Relaxed structures: CuTl on amorphous HfO2

The learned potential PET-MAD made the oxide and the electrode by melting and quenching. DFT then relaxed the atoms toward forces of 0.1 eV/Å.

A periodic stack of oxide and electrode (Cu30Hf42O84Tl30), relaxed in r2SCAN:
186
Lattice="10.5 0 0 0 10.5 0 0 0 27.5352" pbc="T T T"
O 6.964 0.118 0.01
O 3.564 3.041 0.044
Hf 2.831 1.095 0.233
O 9.658 9.905 0.176
O 1.552 5.128 0.415
O 8.526 2.582 0.482
Hf 6.546 2.03 0.628
Hf 5.838 6.187 0.595
Hf 5.38 9.52 0.607
O 1.342 7.731 0.846
O 4.245 7.807 0.882
O 6.88 8.016 1.044
O 4.041 5.396 1.085
O 4.742 0.979 1.337
O 9.435 7.453 1.308
O 9.77 4.583 1.371
Hf 10.402 2.666 1.526
O 2.154 10.268 1.619
O 7.342 5.433 1.815
Hf 0.138 9.223 1.769
O 1.949 2.389 2.015
Hf 0.445 6.114 2.013
Hf 3.66 3.694 2.122
O 5.617 3.246 2.184
O 10.333 0.831 2.38
O 7.214 1.395 2.576
O 5.418 9.503 2.654
Hf 7.855 7.384 2.824
O 8.785 9.321 2.86
O 2.286 6.838 3.007
Hf 4.011 8.068 3.199
O 5.65 6.964 3.324
Hf 7.244 3.776 3.401
Hf 2.039 0.721 3.475
Hf 5.453 0.887 3.547
O 0.984 4.635 3.509
O 9.138 2.864 3.642
O 9.549 6.522 3.625
O 3.701 2.016 3.731
Hf 8.748 0.604 3.768
O 0.944 9.372 3.778
O 3.813 4.621 3.881
O 3.645 9.981 4.302
O 7.34 5.341 4.556
O 6.06 2.79 4.675
O 6.92 0.148 4.823
O 0.879 1.573 4.81
Hf 2.361 5.868 4.799
O 7.592 7.873 4.803
Hf 0.349 3.465 5.002
O 3.782 7.291 5.109
Hf 4.192 3.259 5.491
Hf 5.839 6.578 5.521
O 9.338 10.339 5.548
O 0.796 6.911 5.588
Hf 9.021 6.323 5.685
Hf 0.465 8.94 5.693
O 2.163 4.008 5.816
O 9.656 4.49 6.168
Hf 7.628 9.285 6.236
O 4.208 1.357 6.3
O 4.936 4.932 6.287
O 5.619 8.697 6.337
Hf 3.952 9.925 6.403
O 2.025 9.57 6.633
O 9.341 8.127 6.677
O 7.321 6.415 6.888
Tl 7.142 4.214 8.072
Tl 3.556 7.351 8.672
Tl 1.214 5.33 8.944
Tl 6.733 0.328 8.993
Tl 8.991 8.851 9.557
Tl 3.753 10.424 9.609
Tl 1.811 2.316 9.736
Tl 6.31 7.098 10.22
Tl 9.044 5.749 10.667
Tl 1.304 8.77 10.65
Tl 9.683 1.785 10.896
Tl 4.006 4.017 10.875
Cu 5.508 1.506 11.133
Cu 5.63 9.488 11.496
Cu 7.577 0.441 11.803
Tl 7.008 3.633 11.812
Tl 3.738 7.027 11.788
Cu 3.25 1.3 11.95
Cu 9.683 9.611 12.106
Tl 1.173 5.158 12.276
Cu 7.71 8.253 12.255
Cu 9.814 7.182 12.91
Cu 1.345 0.053 12.995
Cu 3.586 9.486 13.036
Cu 1.276 2.506 13.075
Cu 7.574 5.981 13.244
Cu 1.56 7.948 13.325
Cu 5.479 0.491 13.373
Cu 4.856 2.874 13.361
Cu 5.075 5.391 13.391
Cu 9.605 1.121 13.54
Cu 5.828 8.428 13.724
Cu 7.757 10.056 14.005
Cu 7.228 1.94 14.126
Tl 9.441 3.807 14.236
Cu 3.168 1.169 14.272
Cu 10.209 9.297 14.418
Cu 3.748 7.495 14.612
Cu 8.259 7.812 14.695
Cu 6.7 4.176 14.766
Cu 2.151 9.383 15.141
Cu 6.111 6.606 15.238
Cu 0.892 0.919 15.32
Tl 1.049 6.315 15.446
Cu 4.513 9.839 15.379
Cu 5.16 1.912 15.554
Tl 2.008 3.376 15.674
Tl 8.854 1.034 16.187
Tl 4.528 4.685 16.155
Tl 8.38 5.812 16.524
Tl 6.754 9.104 16.495
Cu 3.076 0.822 16.649
Tl 10.048 8.561 16.965
Tl 7.036 3.093 17.688
Tl 3.105 8.629 17.71
Tl 0.89 1.03 18.13
Tl 10.287 3.973 18.091
Tl 5.191 0.579 18.325
Tl 8.237 10.159 19.286
Tl 0.739 8.223 19.942
O 10.27 5.472 20.643
O 2.666 0.053 20.706
O 7.217 3.82 20.697
O 7.546 7.174 21.038
Hf 8.292 5.404 21.249
Hf 1.29 1.346 21.306
O 5.462 9.278 21.405
O 1.732 3.269 21.556
O 9.967 1.014 21.804
O 4.605 2.089 22.066
Hf 4.082 10.453 22.083
Hf 0.904 5.088 22.272
Hf 6.319 3.245 22.366
Hf 6.87 8.362 22.466
O 8.952 9.037 22.574
O 2.964 5.199 22.779
O 6.916 5.106 22.863
O 9.451 5.072 22.951
O 2.293 1.125 23.106
O 3.02 8.818 23.098
O 7.87 2.367 23.209
Hf 3.113 3.093 23.242
Hf 8.866 0.436 23.344
O 1.037 6.898 23.321
O 6.905 10.318 23.417
O 5.264 7.19 23.572
Hf 3.212 6.926 23.882
O 4.992 3.819 23.991
O 0.932 3.861 24.045
Hf 9.973 7.984 24.039
O 7.928 7.371 24.103
O 4.514 0.142 24.175
Hf 9.213 3.642 24.329
O 0.363 9.809 24.396
Hf 6.602 6.054 24.705
O 9.786 1.767 24.751
Hf 2.778 9.906 24.851
O 2.99 2.784 25.249
O 7.597 4.294 25.313
Hf 6.199 0.03 25.354
O 8.43 10.109 25.416
O 2.566 5.569 25.595
O 2.909 8.037 25.633
Hf 4.822 3.65 25.997
O 9.812 7.716 25.953
Hf 10.292 0.42 26.105
O 5.931 1.959 26.103
Hf 1.477 3.978 26.118
O 9.971 4.366 26.123
O 5.084 5.789 26.15
O 6.224 8.686 26.162
O 1.715 0.069 26.419
O 7.55 6.411 26.744
O 4.147 10.369 26.663
Hf 8.251 8.461 26.939
O 0.742 2.17 27.255
Hf 8.355 4.624 27.363
Hf 2.752 6.734 27.365
O 6.323 4.051 27.489

A periodic stack of oxide and electrode (Cu30Hf42O84Tl30), relaxed in r2SCAN:
186
Lattice="10.5 0 0 0 10.5 0 0 0 27.3861" pbc="T T T"
O 5.355 3.556 0.117
Hf 0.887 4.06 0.068
O 0.606 8.996 0.275
Hf 1.08 0.467 0.393
O 6.756 5.553 0.442
O 9.295 0.432 0.613
Hf 4.62 5.529 0.631
O 9.289 7.22 0.62
O 3.055 7.268 0.622
O 7.346 9.079 0.657
Hf 7.702 3.793 0.985
Hf 3.77 2.581 1.115
Hf 0.955 7.129 1.069
O 5.415 1.06 1.221
Hf 7.407 7.242 1.379
O 1.815 2.978 1.637
O 9.583 3.152 1.844
O 2.468 9.93 1.759
O 0.698 5.297 1.859
Hf 4.078 8.772 1.895
O 5.397 7.092 2.085
O 4.142 4.405 2.218
O 0.607 0.765 2.387
O 7.384 2.39 2.54
Hf 9.129 1.131 2.555
O 7.259 4.986 2.821
O 0.292 7.998 2.916
O 3.993 2.002 3.063
Hf 5.866 1.16 3.249
O 7.623 10.443 3.2
Hf 0.643 3.691 3.26
O 7.974 7.537 3.301
O 4.851 9.835 3.377
O 2.902 8.046 3.514
Hf 1.277 9.708 3.493
O 2.098 4.984 4.126
O 9.617 2.37 4.247
Hf 3.745 3.748 4.175
O 9.724 4.888 4.243
Hf 6.303 6.39 4.221
Hf 7.944 3.75 4.379
Hf 9.826 6.87 4.352
O 1.907 2.577 4.544
O 5.869 2.933 4.539
O 9.935 10.308 4.456
O 4.528 5.623 4.719
Hf 2.765 6.757 4.991
Hf 7.794 9.34 4.961
O 2.494 10.348 4.99
O 6.091 8.206 5.155
O 6.139 0.39 5.267
O 7.31 5.309 5.439
Hf 4.423 9.523 5.439
O 0.912 7.153 5.496
O 8.848 7.825 5.717
Hf 9.504 1.257 6.006
Hf 2.453 1.538 6.14
O 7.847 2.51 6.122
O 3.93 3.017 6.166
O 3.626 7.966 6.295
Hf 5.735 2.047 6.409
O 8.358 10.321 6.608
O 4.216 0.574 6.812
O 0.7 1.4 6.994
Tl 0.02 8.556 7.613
Tl 9.877 5.08 8.269
Tl 7.365 6.905 8.447
Tl 6.926 3.741 8.745
Tl 4.582 5.965 9.415
Tl 2.047 4.21 9.452
Tl 9.798 2.226 10.051
Tl 1.717 7.24 10.348
Tl 6.436 1.349 10.464
Cu 9.178 6.699 10.614
Tl 3.286 1.494 10.674
Tl 5.949 8.913 10.73
Tl 10.099 9.684 10.84
Cu 8.302 4.387 10.981
Cu 0.292 5.13 11.441
Cu 6.946 6.346 11.547
Tl 5.047 4.067 11.847
Cu 1.803 3.401 12.175
Cu 0.743 1.166 12.429
Cu 8.419 8.129 12.363
Tl 2.674 9.391 12.505
Cu 9.846 3.203 12.565
Cu 2.409 5.681 12.686
Cu 0.276 7.252 12.689
Tl 4.652 7.027 12.829
Cu 7.4 3.02 12.964
Cu 8.787 5.571 13.054
Tl 7.463 0.018 13.187
Cu 3.038 1.572 13.288
Cu 10.137 9.61 13.502
Cu 0.466 5.13 13.981
Cu 7.029 6.971 14.011
Cu 5.259 2.279 14.077
Cu 9.577 1.368 14.236
Cu 3.346 3.884 14.163
Cu 1.147 2.799 14.471
Cu 9.33 7.619 14.613
Cu 1.376 0.322 14.688
Cu 9.031 3.643 14.724
Cu 1.218 8.294 14.72
Tl 4.923 10.113 14.842
Tl 6.054 4.73 15.114
Cu 7.414 1.833 15.248
Tl 2.808 6.321 15.369
Cu 3.293 1.653 15.652
Cu 8.533 5.738 15.733
Tl 8.679 9.767 16.224
Cu 0.154 4.452 16.267
Tl 6.332 7.615 16.547
Cu 5.449 2.528 16.578
Tl 0.44 1.765 16.906
Cu 7.905 3.649 16.876
Tl 2.211 9.588 16.909
Tl 3.011 3.877 17.127
Tl 0.039 7.112 17.105
Tl 4.914 0.481 18.322
Tl 8.005 1.456 18.379
Tl 3.774 7.344 18.703
Tl 6.716 5.006 18.764
Tl 10.018 4.326 18.866
O 3.635 4.864 20.535
O 1.357 6.865 20.538
O 1.433 10.389 20.487
O 4.196 1.405 20.82
Hf 1.784 4.941 20.968
O 9.193 8.326 21.024
Hf 0.796 8.652 21.252
O 1.454 2.877 21.443
O 4.779 7.428 21.521
O 7.811 1.063 21.598
Hf 2.437 1.089 21.691
Hf 5.173 5.431 21.674
O 6.206 3.523 21.777
Hf 5.865 1.447 22.074
O 9.643 4.509 22.181
Hf 8.281 9.696 22.225
O 6.121 9.853 22.169
O 7.106 5.784 22.444
Hf 9.115 6.611 22.406
O 2.354 9.2 22.592
Hf 4.446 8.941 22.707
O 10.177 9.916 22.933
O 1.95 4.934 22.968
O 0.325 7.441 22.956
Hf 7.786 3.851 23.147
O 4.098 0.629 23.208
O 7.823 8.01 23.331
Hf 0.61 3.362 23.384
O 4.582 5.566 23.531
O 1.679 1.611 23.679
O 6.683 2.165 23.867
O 9.311 2.689 24.186
O 8.854 5.662 24.214
Hf 0.88 8.947 24.34
Hf 6.523 6.661 24.441
O 5.094 8.262 24.456
O 6.747 4.578 24.816
O 3.926 3.188 24.883
Hf 2.955 5.156 24.854
O 2.326 7.137 24.917
Hf 3.199 1.208 25.006
O 1.196 4.056 25.189
O 2.632 9.718 25.335
O 10.019 7.964 25.413
Hf 5.811 2.958 25.537
O 5.139 0.978 25.726
O 0.018 10.476 25.712
O 7.902 10.395 25.76
Hf 9.174 1.572 25.872
O 4.671 6.228 26.026
O 7.548 7.267 26.046
Hf 3.707 8.072 26.008
Hf 9.288 6.131 26.068
O 0.717 6.047 26.788
Hf 9.142 9.121 26.834
O 0.278 2.197 26.883
O 7.433 2.227 26.862
O 9.159 4.361 27.028
Hf 6.288 0.099 27.089
O 2.806 1.39 27.065
O 2.946 4.495 27.135
O 4.796 9.186 27.372

A periodic stack of oxide and electrode (Cu30Hf42O84Tl30), relaxed in r2SCAN:
186
Lattice="10.5 0 0 0 10.5 0 0 0 27.4692" pbc="T T T"
Hf 8.023 4.605 0.042
Hf 5.339 1.694 0.059
Hf 8.279 9.184 0.288
Hf 5.31 6.653 0.404
O 1.568 0.149 0.563
O 4.144 0.15 0.711
O 9.649 7.718 0.762
O 1.148 5.09 0.973
O 6.59 8.389 0.958
O 1.72 7.821 1.173
O 6.733 0.721 1.255
O 4.708 3.091 1.311
O 6.736 5.501 1.456
O 3.672 5.608 1.532
O 4.156 8.174 1.49
O 9.218 4.69 1.626
O 10.136 2.062 1.724
O 2.286 2.92 1.738
O 9.256 9.932 1.946
Hf 5.433 9.758 2.305
Hf 2.435 0.861 2.367
Hf 0.432 3.851 2.443
Hf 8.288 1.251 2.606
Hf 10.438 8.273 2.645
O 7.406 3.027 2.925
Hf 3.892 3.91 2.963
Hf 3.215 7.125 3.03
O 1.484 9.72 3.141
O 4.145 0.526 3.174
Hf 7.866 5.013 3.213
O 8.945 6.917 3.308
O 1.199 6.78 3.465
O 6.997 10.331 3.59
O 4.578 5.635 3.8
O 1.988 4.332 3.852
O 4.709 8.523 3.851
O 1.663 1.668 4.066
O 9.598 4.006 4.094
O 9.158 1.097 4.503
O 9.956 8.943 4.581
O 4.3 2.937 4.676
O 7.195 5.896 4.946
Hf 0.771 10.46 4.989
O 2.998 7.198 5.146
Hf 8.673 7.362 5.282
Hf 1.388 5.849 5.354
Hf 7.4 0.094 5.504
Hf 4.143 9.009 5.722
Hf 9.498 2.793 5.806
Hf 2.249 2.897 5.753
Hf 4.824 5.8 5.848
O 2.31 9.772 5.949
O 5.439 0.168 5.954
O 7.438 2.049 6.169
O 0.614 4.043 6.171
O 3.012 4.878 6.228
O 10.232 6.617 6.151
O 0.511 1.56 6.288
O 7.805 8.857 6.263
Hf 5.328 2.419 6.377
O 5.039 7.563 6.719
O 5.655 4.287 6.795
O 3.482 2.115 7.066
Tl 8.516 4.455 8.28
Tl 1.05 7.682 8.705
Tl 3.803 0.108 8.907
Tl 7.001 9.188 9.134
Tl 9.307 1.25 9.201
Tl 6.163 1.962 9.779
Tl 6.027 5.127 9.944
Tl 3.993 7.411 10.015
Cu 9.746 9.28 10.029
Tl 0.623 3.848 10.229
Tl 8.986 6.627 10.452
Tl 3.499 3.312 11.119
Tl 1.578 10.447 11.076
Cu 8.197 2.514 11.379
Cu 7.885 9.22 11.643
Cu 6.221 7.368 11.677
Cu 9.57 0.532 12.034
Tl 1.762 6.816 12.084
Cu 10.213 8.447 12.189
Tl 4.595 10.488 12.182
Cu 7.519 4.959 12.322
Cu 5.994 2.833 12.456
Cu 5.026 5.225 12.491
Cu 10.277 2.866 12.575
Cu 7.303 0.793 13.02
Cu 9.971 5.381 13.021
Cu 4.224 7.725 12.965
Cu 8.198 7.205 13.07
Cu 1.692 4.295 13.185
Cu 6.376 9.021 13.636
Cu 8.143 3.084 13.72
Cu 3.866 3.394 13.843
Cu 8.813 9.494 13.915
Cu 0.702 9.874 13.889
Tl 1.85 1.68 14.008
Cu 6.005 6.655 14.205
Cu 3.603 5.759 14.358
Cu 9.574 1.249 14.502
Cu 10.18 7.526 14.482
Cu 5.981 4.225 14.571
Cu 8.16 5.421 14.71
Cu 10.281 3.731 14.924
Tl 2.515 8.236 15.027
Tl 5.259 1.534 15.059
Cu 1.196 5.788 15.076
Cu 7.802 7.83 15.448
Cu 7.396 0.037 15.474
Tl 2.532 3.917 16.327
Tl 5.298 8.825 16.338
Tl 7.846 3.068 16.355
Tl 10.261 9.413 16.513
Tl 9.591 6.054 16.803
Tl 2.918 0.487 16.896
Tl 5.936 5.802 16.879
Tl 0.018 1.802 17.162
Tl 1.768 7.076 18.012
Tl 5.032 3.084 18.096
Tl 7.451 0.705 18.227
Tl 7.897 8.071 18.5
Tl 0.462 4.056 19.168
O 1.418 0.709 20.218
O 10.367 7.84 20.543
O 2.764 8.825 20.916
O 3.1 3.493 21.094
Hf 0.862 9.462 21.113
O 4.386 0.596 21.16
Hf 2.672 1.584 21.419
O 6.525 8.642 21.381
O 8.322 5.641 21.535
O 9.69 2.946 21.676
O 6.098 3.626 21.679
O 4.724 6.743 21.738
Hf 4.457 9.016 21.79
O 9.607 10.396 21.767
O 7.474 1.397 22.019
Hf 3.368 5.194 22.082
O 1.532 5.784 22.142
Hf 10.229 6.688 22.152
Hf 6.714 6.79 22.273
Hf 7.968 3.79 22.366
Hf 5.572 1.849 22.467
Hf 7.816 9.903 22.513
O 1.493 0.427 22.829
Hf 10.065 1.552 22.991
O 8.489 7.802 23.017
O 0.689 8.34 23.015
O 5.799 10.303 23.234
O 3.657 1.89 23.34
O 3.589 8.845 23.607
O 4.074 4.737 23.842
O 6.981 5.256 23.778
O 1.047 2.872 23.933
O 9.78 5.66 23.985
O 8.619 0.381 24.137
O 8.895 2.973 24.11
O 6.258 7.768 24.15
O 6.282 2.634 24.255
Hf 1.702 9.346 24.384
Hf 8.164 6.79 24.933
Hf 2.532 1.795 24.98
Hf 5.171 9.34 24.968
Hf 5.512 4.389 25.115
Hf 0.048 4.169 25.176
O 0.798 0.529 25.343
Hf 7.835 1.706 25.459
O 3.283 10.366 25.565
O 8.457 8.396 25.941
O 6.172 0.41 25.965
O 1.58 5.29 25.993
O 3.988 2.724 26.147
O 1.53 8.212 26.062
O 6.797 5.876 26.313
O 9.399 5.697 26.433
O 1.441 2.797 26.55
O 9.341 3.052 26.542
O 4.525 8.117 26.48
O 4.394 5.252 26.64
O 6.739 3.127 26.757
O 8.835 0.534 26.909
Hf 0.139 1.344 27.248
Hf 0.638 6.705 27.268
Hf 2.812 4.206 27.425
Hf 2.923 9.093 27.447
